Relaxed surfaces of Ti7C6N (C2/m)

Miller indices refer to the conventional cell with roughly a = 9.6 Å, b = 4.3 Å, c = 6.8 Å, beta = 98.1°. A slab's termination, or an adsorbate's site, needn't be the most stable one. Unless it was free, the lattice is the bulk crystal's, which may come from another functional.

A (010) slab (24 C, 4 N and 28 Ti atoms), relaxed in r2SCAN:
56
Lattice="6.822 0 0 1.3681 9.5514 0 0 0 21.164" pbc="T T F"
C 2.038 0.69 7.323
C 6.146 2.048 7.322
C 3.414 3.42 7.31
C 4.776 6.131 7.31
C 2.044 7.503 7.322
C 6.152 8.862 7.323
Ti 4.092 1.369 7.419
Ti 1.361 2.742 7.438
Ti 5.468 4.102 7.437
N 0.684 4.776 7.377
Ti 2.722 5.449 7.437
Ti 6.829 6.809 7.438
Ti 4.098 8.182 7.419
Ti 0 0 7.459
N 0 0 9.486
Ti 2.054 0.682 9.514
C 4.095 1.359 9.492
Ti 6.135 2.051 9.52
C 1.361 2.733 9.498
Ti 3.413 3.411 9.523
C 5.468 4.092 9.5
Ti 0.684 4.776 9.529
C 2.722 5.459 9.5
Ti 4.777 6.14 9.523
C 6.829 6.818 9.498
Ti 2.055 7.5 9.52
C 4.095 8.192 9.492
Ti 6.137 8.87 9.514
Ti 0 0 11.635
Ti 4.093 1.364 11.641
Ti 1.371 2.724 11.644
Ti 6.819 6.827 11.644
Ti 4.097 8.187 11.641
C 2.038 0.683 11.664
C 6.145 2.043 11.666
C 3.411 3.416 11.672
Ti 5.453 4.094 11.65
N 0.684 4.776 11.678
Ti 2.738 5.457 11.65
C 4.779 6.135 11.672
C 2.045 7.509 11.666
C 6.152 8.868 11.664
Ti 2.038 0.673 13.727
Ti 6.145 2.033 13.726
Ti 3.414 3.407 13.745
Ti 0.684 4.776 13.705
Ti 4.776 6.145 13.745
Ti 2.045 7.518 13.726
Ti 6.152 8.878 13.727
N 0 0 13.787
C 1.36 2.727 13.842
C 5.468 4.086 13.841
C 2.722 5.465 13.841
C 6.83 6.824 13.842
C 4.092 1.356 13.854
C 4.098 8.196 13.854

A (010) slab with H added as an adsorbate (24 C, 1 H, 4 N and 28 Ti atoms), relaxed in r2SCAN with the first 28 atoms held:
57
Lattice="6.822 0 0 1.3681 9.5514 0 0 0 21.164" pbc="T T F"
C 2.038 0.69 6.073
C 6.146 2.048 6.072
C 3.414 3.42 6.06
N 0.684 4.776 6.127
C 4.776 6.131 6.06
C 2.044 7.503 6.072
C 6.152 8.862 6.073
Ti 0 0 6.209
Ti 4.092 1.369 6.169
Ti 1.361 2.742 6.188
Ti 5.468 4.102 6.187
Ti 2.722 5.449 6.187
Ti 6.829 6.809 6.188
Ti 4.098 8.182 6.169
N 0 0 8.236
C 4.095 1.359 8.242
C 1.361 2.733 8.248
C 5.468 4.092 8.25
C 2.722 5.459 8.25
C 6.829 6.818 8.248
C 4.095 8.192 8.242
Ti 2.054 0.682 8.264
Ti 6.135 2.051 8.27
Ti 3.413 3.411 8.273
Ti 0.684 4.776 8.279
Ti 4.777 6.14 8.273
Ti 2.055 7.5 8.27
Ti 6.137 8.87 8.264
Ti 0.003 0.007 10.374
C 2.038 0.682 10.423
Ti 4.092 1.369 10.387
C 6.143 2.048 10.413
Ti 1.368 2.734 10.381
C 3.41 3.418 10.418
Ti 5.455 4.086 10.387
N 0.685 4.773 10.424
Ti 2.737 5.453 10.393
C 4.78 6.138 10.429
Ti 6.817 6.823 10.384
C 2.047 7.506 10.423
Ti 4.096 8.186 10.395
C 6.149 8.87 10.423
Ti 0.686 4.772 12.448
N 6.809 0.009 12.539
Ti 2.025 0.728 12.465
Ti 6.139 2.043 12.471
Ti 3.413 3.411 12.49
Ti 4.791 6.1 12.481
Ti 2.007 7.493 12.461
Ti 6.198 8.902 12.461
C 4.096 1.369 12.602
C 1.36 2.729 12.599
C 5.468 4.092 12.594
C 2.72 5.458 12.591
C 6.84 6.824 12.591
C 4.099 8.203 12.674
H 4.032 8.047 13.78
